Relaxed structures: RbKSrCr2O8

Biaxial strain was applied to RbKSrCr2O8 in the (0001) plane. Positive strain is tensile. The atoms and the rest of the lattice relaxed, so that the only stress is the imposed one.

RbKSrCr2O8 (R3m), relaxed in r2SCAN+rVV10:
{"group": "R3m", "cell": {"a": 5.63, "c": 21.409}, "sites": [["Cr", "3a", 0, 0, 0.3999], ["Cr", "3a", 0, 0, 0.6006], ["K", "3a", 0, 0, 0.8007], ["O", "3a", 0, 0, 0.324], ["O", "3a", 0, 0, 0.6767], ["O", "9b", 0.0151, 0.5075, 0.2419], ["O", "9b", 0.1739, 0.3479, 0.0914], ["Rb", "3a", 0, 0, 0.1979], ["Sr", "3a", 0, 0, 0.0001]]}

RbKSrCr2O8 (R3m), +1.5% biaxial strain in the (0001) plane, relaxed in HSE06:
{"group": "R3m", "cell": {"a": 5.831, "c": 21.405}, "sites": [["Cr", "3a", 0, 0, 0.398], ["Cr", "3a", 0, 0, 0.6027], ["K", "3a", 0, 0, 0.8008], ["O", "3a", 0, 0, 0.3232], ["O", "3a", 0, 0, 0.6776], ["O", "9b", 0.0262, 0.5131, 0.2449], ["O", "9b", 0.1795, 0.359, 0.0887], ["Rb", "3a", 0, 0, 0.197], ["Sr", "3a", 0, 0, 0]]}

RbKSrCr2O8 (R3m), +1.5% biaxial strain in the (0001) plane, relaxed in PBEsol:
{"group": "R3m", "cell": {"a": 5.747, "c": 21.228}, "sites": [["Cr", "3a", 0, 0, 0.3981], ["Cr", "3a", 0, 0, 0.6013], ["K", "3a", 0, 0, 0.1988], ["O", "3a", 0, 0, 0.3216], ["O", "3a", 0, 0, 0.6776], ["O", "9b", 0.0185, 0.5092, 0.2433], ["O", "9b", 0.1762, 0.3524, 0.0899], ["Rb", "3a", 0, 0, 0.8029], ["Sr", "3a", 0, 0, 0]]}

RbKSrCr2O8 (R3m), +1.5% biaxial strain in the (0001) plane, relaxed in r2SCAN:
{"group": "R3m", "cell": {"a": 5.769, "c": 21.336}, "sites": [["Cr", "3a", 0, 0, 0.3991], ["Cr", "3a", 0, 0, 0.6015], ["K", "3a", 0, 0, 0.8013], ["O", "3a", 0, 0, 0.3232], ["O", "3a", 0, 0, 0.6776], ["O", "9b", 0.021, 0.5105, 0.2432], ["O", "9b", 0.1769, 0.3538, 0.0902], ["Rb", "3a", 0, 0, 0.1971], ["Sr", "3a", 0, 0, 0]]}

RbKSrCr2O8 (R3m), +1.5% biaxial strain in the (0001) plane, relaxed in r2SCAN+rVV10:
{"group": "R3m", "cell": {"a": 5.714, "c": 21.204}, "sites": [["Cr", "3a", 0, 0, 0.3991], ["Cr", "3a", 0, 0, 0.6003], ["K", "3a", 0, 0, 0.1984], ["O", "3a", 0, 0, 0.3225], ["O", "3a", 0, 0, 0.6768], ["O", "9b", 0.018, 0.509, 0.2423], ["O", "9b", 0.1759, 0.3519, 0.0911], ["Rb", "3a", 0, 0, 0.8028], ["Sr", "3a", 0, 0, 0.9999]]}

RbKSrCr2O8 (R3m), +3% biaxial strain in the (0001) plane, relaxed in HSE06:
{"group": "R3m", "cell": {"a": 5.917, "c": 21.219}, "sites": [["Cr", "3a", 0, 0, 0.3968], ["Cr", "3a", 0, 0, 0.6026], ["K", "3a", 0, 0, 0.1981], ["O", "3a", 0, 0, 0.3213], ["O", "3a", 0, 0, 0.6778], ["O", "9b", 0.0292, 0.5146, 0.2452], ["O", "9b", 0.1815, 0.363, 0.0879], ["Rb", "3a", 0, 0, 0.8041], ["Sr", "3a", 0, 0, 0]]}

RbKSrCr2O8 (R3m), +3% biaxial strain in the (0001) plane, relaxed in PBEsol:
{"group": "R3m", "cell": {"a": 5.832, "c": 21.037}, "sites": [["Cr", "3a", 0, 0, 0.3982], ["Cr", "3a", 0, 0, 0.6023], ["K", "3a", 0, 0, 0.8024], ["O", "3a", 0, 0, 0.3213], ["O", "3a", 0, 0, 0.6795], ["O", "9b", 0.0226, 0.5113, 0.2439], ["O", "9b", 0.1777, 0.3554, 0.0895], ["Rb", "3a", 0, 0, 0.196], ["Sr", "3a", 0, 0, 0]]}

RbKSrCr2O8 (R3m), +3% biaxial strain in the (0001) plane, relaxed in r2SCAN:
{"group": "R3m", "cell": {"a": 5.854, "c": 21.145}, "sites": [["Cr", "3a", 0, 0, 0.3986], ["Cr", "3a", 0, 0, 0.6019], ["K", "3a", 0, 0, 0.8024], ["O", "3a", 0, 0, 0.3222], ["O", "3a", 0, 0, 0.6786], ["O", "9b", 0.0245, 0.5122, 0.2437], ["O", "9b", 0.1787, 0.3573, 0.0897], ["Rb", "3a", 0, 0, 0.1961], ["Sr", "3a", 0, 0, 0]]}

RbKSrCr2O8 (R3m), +3% biaxial strain in the (0001) plane, relaxed in r2SCAN+rVV10:
{"group": "R3m", "cell": {"a": 5.798, "c": 21.013}, "sites": [["Cr", "3a", 0, 0, 0.3988], ["Cr", "3a", 0, 0, 0.6007], ["K", "3a", 0, 0, 0.1974], ["O", "3a", 0, 0, 0.3216], ["O", "3a", 0, 0, 0.6776], ["O", "9b", 0.0215, 0.5107, 0.2427], ["O", "9b", 0.1777, 0.3553, 0.0907], ["Rb", "3a", 0, 0, 0.8037], ["Sr", "3a", 0, 0, 0]]}

RbKSrCr2O8 (R3m), +4.5% biaxial strain in the (0001) plane, relaxed in HSE06:
{"group": "R3m", "cell": {"a": 6.003, "c": 21.049}, "sites": [["Cr", "3a", 0, 0, 0.3961], ["Cr", "3a", 0, 0, 0.6032], ["K", "3a", 0, 0, 0.1968], ["O", "3a", 0, 0, 0.3202], ["O", "3a", 0, 0, 0.679], ["O", "9b", 0.0327, 0.5164, 0.2459], ["O", "9b", 0.1832, 0.3665, 0.0872], ["Rb", "3a", 0, 0, 0.8053], ["Sr", "3a", 0, 0, 0]]}

RbKSrCr2O8 (R3m), +4.5% biaxial strain in the (0001) plane, relaxed in PBEsol:
{"group": "R3m", "cell": {"a": 5.916, "c": 20.861}, "sites": [["Cr", "3a", 0, 0, 0.3977], ["Cr", "3a", 0, 0, 0.6029], ["K", "3a", 0, 0, 0.8037], ["O", "3a", 0, 0, 0.3203], ["O", "3a", 0, 0, 0.6806], ["O", "9b", 0.026, 0.513, 0.2446], ["O", "9b", 0.1794, 0.3589, 0.0888], ["Rb", "3a", 0, 0, 0.1947], ["Sr", "3a", 0, 0, 0]]}

RbKSrCr2O8 (R3m), +4.5% biaxial strain in the (0001) plane, relaxed in r2SCAN:
{"group": "R3m", "cell": {"a": 5.94, "c": 20.97}, "sites": [["Cr", "3a", 0, 0, 0.3975], ["Cr", "3a", 0, 0, 0.6019], ["K", "3a", 0, 0, 0.1964], ["O", "3a", 0, 0, 0.3204], ["O", "3a", 0, 0, 0.6788], ["O", "9b", 0.0274, 0.5137, 0.2442], ["O", "9b", 0.1806, 0.3613, 0.0891], ["Rb", "3a", 0, 0, 0.8051], ["Sr", "3a", 0, 0, 0]]}

RbKSrCr2O8 (R3m), +4.5% biaxial strain in the (0001) plane, relaxed in r2SCAN+rVV10:
{"group": "R3m", "cell": {"a": 5.882, "c": 20.836}, "sites": [["Cr", "3a", 0, 0, 0.3983], ["Cr", "3a", 0, 0, 0.6011], ["K", "3a", 0, 0, 0.1963], ["O", "3a", 0, 0, 0.3206], ["O", "3a", 0, 0, 0.6786], ["O", "9b", 0.025, 0.5125, 0.2433], ["O", "9b", 0.1794, 0.3588, 0.0901], ["Rb", "3a", 0, 0, 0.8048], ["Sr", "3a", 0, 0, 0]]}

RbKSrCr2O8 (R3m), +4.5% biaxial strain in the (0001) plane, other dimensions held, relaxed in HSE06:
{"group": "R3m", "cell": {"a": 6.003, "c": 21.61}, "sites": [["Cr", "3a", 0, 0, 0.3952], ["Cr", "3a", 0, 0, 0.6039], ["K", "3a", 0, 0, 0.2002], ["O", "3a", 0, 0, 0.3211], ["O", "3a", 0, 0, 0.6778], ["O", "9b", 0.0329, 0.5164, 0.247], ["O", "9b", 0.1833, 0.3667, 0.0857], ["Rb", "3a", 0, 0, 0.8033], ["Sr", "3a", 0, 0, 0.0001]]}

RbKSrCr2O8 (R3m), +4.5% biaxial strain in the (0001) plane, other dimensions held, relaxed in PBEsol:
{"group": "R3m", "cell": {"a": 5.916, "c": 21.435}, "sites": [["Cr", "3a", 0, 0, 0.3968], ["Cr", "3a", 0, 0, 0.6039], ["K", "3a", 0, 0, 0.8006], ["O", "3a", 0, 0, 0.3214], ["O", "3a", 0, 0, 0.6796], ["O", "9b", 0.0262, 0.5131, 0.2461], ["O", "9b", 0.1795, 0.359, 0.0876], ["Rb", "3a", 0, 0, 0.1966], ["Sr", "3a", 0, 0, 0]]}

RbKSrCr2O8 (R3m), +4.5% biaxial strain in the (0001) plane, other dimensions held, relaxed in r2SCAN:
{"group": "R3m", "cell": {"a": 5.94, "c": 21.542}, "sites": [["Cr", "3a", 0, 0, 0.3966], ["Cr", "3a", 0, 0, 0.6027], ["K", "3a", 0, 0, 0.1992], ["O", "3a", 0, 0, 0.3213], ["O", "3a", 0, 0, 0.6777], ["O", "9b", 0.0276, 0.5138, 0.2454], ["O", "9b", 0.1807, 0.3614, 0.0876], ["Rb", "3a", 0, 0, 0.8034], ["Sr", "3a", 0, 0, 0]]}

RbKSrCr2O8 (R3m), +4.5% biaxial strain in the (0001) plane, other dimensions held, relaxed in r2SCAN+rVV10:
{"group": "R3m", "cell": {"a": 5.882, "c": 21.409}, "sites": [["Cr", "3a", 0, 0, 0.3974], ["Cr", "3a", 0, 0, 0.602], ["K", "3a", 0, 0, 0.1986], ["O", "3a", 0, 0, 0.3216], ["O", "3a", 0, 0, 0.6775], ["O", "9b", 0.0251, 0.5125, 0.2444], ["O", "9b", 0.1794, 0.3589, 0.0887], ["Rb", "3a", 0, 0, 0.8034], ["Sr", "3a", 0, 0, 0]]}
